Relaxed surfaces of MgTe (P63/mmc)

Miller indices refer to the conventional cell with roughly a = 4.2 Å, c = 6.8 Å. A slab's termination, or an adsorbate's site, needn't be the most stable one. Unless it was free, the lattice is the bulk crystal's, which may come from another functional.

A (11-24) slab (16 Mg and 16 Te atoms), relaxed in r2SCAN:
32
Lattice="7.2914 0 0 0 10.8619 0 0 0 23.6289" pbc="T T F"
Te 1.025 4.945 7.022
Te 6.266 10.376 7.022
Mg 7.166 2.199 7.481
Mg 0.125 7.63 7.481
Te 4.744 3.227 8.407
Te 2.548 8.658 8.407
Mg 3.983 0.335 8.552
Mg 3.309 5.766 8.552
Mg 7.238 4.433 9.721
Mg 0.054 9.863 9.721
Te 1.325 1.626 9.808
Te 5.966 7.057 9.808
Mg 3.692 2.683 11.125
Mg 3.6 8.114 11.125
Te 2.398 5.402 11.215
Te 4.894 10.833 11.215
Te 6.043 3.806 12.414
Te 1.248 9.237 12.414
Mg 7.245 1.094 12.504
Mg 0.046 6.525 12.504
Te 2.321 2.151 13.821
Te 4.971 7.582 13.821
Mg 3.592 4.775 13.908
Mg 3.7 10.206 13.908
Mg 6.954 3.442 15.077
Mg 0.337 8.873 15.077
Te 6.193 0.55 15.222
Te 1.098 5.98 15.222
Mg 3.771 1.577 16.148
Mg 3.52 7.008 16.148
Te 4.671 4.263 16.607
Te 2.621 9.694 16.607

A (10-12) slab (12 Mg and 12 Te atoms), relaxed in r2SCAN:
24
Lattice="4.2097 0 0 0 10.0129 0 0 0 27.6461" pbc="T T F"
Te 2.105 0.167 7.124
Mg 0 1.992 7.711
Te 2.105 4.418 7.787
Mg 2.105 7.319 7.917
Te 0 7.647 9.722
Mg 0 4.664 9.869
Mg 2.105 9.866 10.003
Te 0 1.812 10.579
Te 2.105 4.973 12.114
Mg 0 6.942 12.634
Mg 2.105 2.062 12.683
Te 2.105 9.1 12.92
Te 0 2.355 14.726
Mg 2.105 4.514 15.012
Mg 0 9.394 14.963
Te 0 6.483 15.533
Te 2.105 9.644 17.067
Mg 0 1.589 17.644
Mg 2.105 6.791 17.777
Te 2.105 3.808 17.924
Mg 0 4.137 19.729
Te 0 7.037 19.859
Mg 2.105 9.463 19.935
Te 0 1.275 20.522

A (10-11) slab (20 Mg and 20 Te atoms), relaxed in r2SCAN:
40
Lattice="8.0508 0 0 -2.2012 8.1265 0 0 0 30.4179" pbc="T T F"
Mg 5.553 8.023 8.094
Te 2.985 7.399 8.29
Te 4.295 3.346 8.356
Mg 1.916 4.778 8.915
Te 0.31 2.365 8.96
Te -0.649 6.308 8.988
Mg 2.856 0.933 9.073
Mg 5.728 1.724 10.3
Mg 4.754 5.455 10.29
Te 2.166 4.949 11.762
Te 3.299 0.913 11.852
Mg -0.414 6.464 11.944
Mg 0.687 2.344 11.966
Te 5.064 7.903 12.147
Te 6.223 3.867 12.275
Mg 3.652 3.197 13.645
Mg 2.573 7.213 13.609
Te 1.062 2.475 14.926
Te -0.028 6.536 14.924
Mg 5.472 8.03 15.14
Mg 6.574 3.956 15.278
Te 5.134 1.384 15.492
Te 4.023 5.45 15.494
Mg 2.544 0.663 16.773
Mg 1.423 4.772 16.809
Te 5.823 8.119 18.143
Te -1.068 4.082 18.27
Mg 5.509 1.515 18.452
Mg 4.409 5.522 18.474
Te 2.898 2.946 18.566
Te 1.829 7.036 18.656
Mg 0.468 2.135 20.117
Mg -0.759 6.531 20.128
Mg 3.34 2.926 21.345
Te 4.644 5.678 21.43
Te 5.886 1.494 21.458
Mg 2.079 7.208 21.502
Te 1.901 0.513 22.062
Te 1.01 4.587 22.127
Mg 6.493 3.962 22.324

A (20-23) slab (32 Mg and 32 Te atoms), relaxed in r2SCAN with the first 22 atoms held:
64
Lattice="8.4194 0 0 2.1048 17.5499 0 0 0 25.7246" pbc="T T F"
Te 4.21 12.421 10.843
Te 8.419 12.421 10.843
Mg 4.21 5.367 11.437
Mg 8.419 5.367 11.437
Te 2.105 15.862 12.031
Te 6.315 15.862 12.031
Mg 2.105 0.411 12.15
Mg 6.315 0.411 12.15
Te 4.21 2.511 12.268
Te 8.419 2.511 12.268
Mg 2.105 13.006 12.862
Mg 6.315 13.006 12.862
Te 2.105 5.951 13.456
Te 6.315 5.951 13.456
Mg 4.21 8.05 13.575
Mg 8.419 8.05 13.575
Te 2.105 10.149 13.694
Te 6.315 10.149 13.694
Mg 2.105 3.095 14.288
Mg 6.315 3.095 14.288
Te 4.21 13.59 14.882
Te 8.419 13.59 14.882
Te 6.322 10.083 7.698
Te 2.106 10.374 7.707
Te 6.298 14.289 7.703
Te 2.086 14.488 7.921
Mg 4.386 12.119 8.014
Mg 8.249 12.137 8.013
Mg 2.091 17.12 8.005
Mg 2.108 7.75 8.864
Mg 6.316 7.616 8.955
Te 2.175 0.738 9.071
Te 6.234 0.747 9.086
Te 2.094 4.88 9.247
Te 6.324 4.819 9.258
Mg 4.188 2.8 9.39
Mg 8.431 2.679 9.471
Mg 8.237 15.133 9.75
Mg 4.365 15.125 9.754
Mg 2.105 10.461 10.618
Te 4.19 8.213 10.679
Te 8.443 8.21 10.681
Mg 6.317 10.384 10.69
Te 2.124 0.248 15.045
Te 6.291 0.252 15.043
Mg 2.103 15.628 15.034
Mg 6.314 15.551 15.106
Mg 4.054 10.887 15.97
Mg 8.602 10.879 15.975
Mg 2.127 5.662 16.334
Mg 6.303 5.783 16.254
Te 4.22 3.582 16.478
Te 8.41 3.643 16.467
Te 8.5 7.715 16.639
Te 4.139 7.724 16.654
Mg 8.418 0.846 16.77
Mg 4.206 0.712 16.861
Mg 6.328 8.891 17.72
Mg 4.033 13.892 17.71
Mg 8.59 13.874 17.712
Te 6.333 11.524 17.804
Te 2.121 11.723 18.022
Te 6.314 15.638 18.018
Te 2.097 15.929 18.026
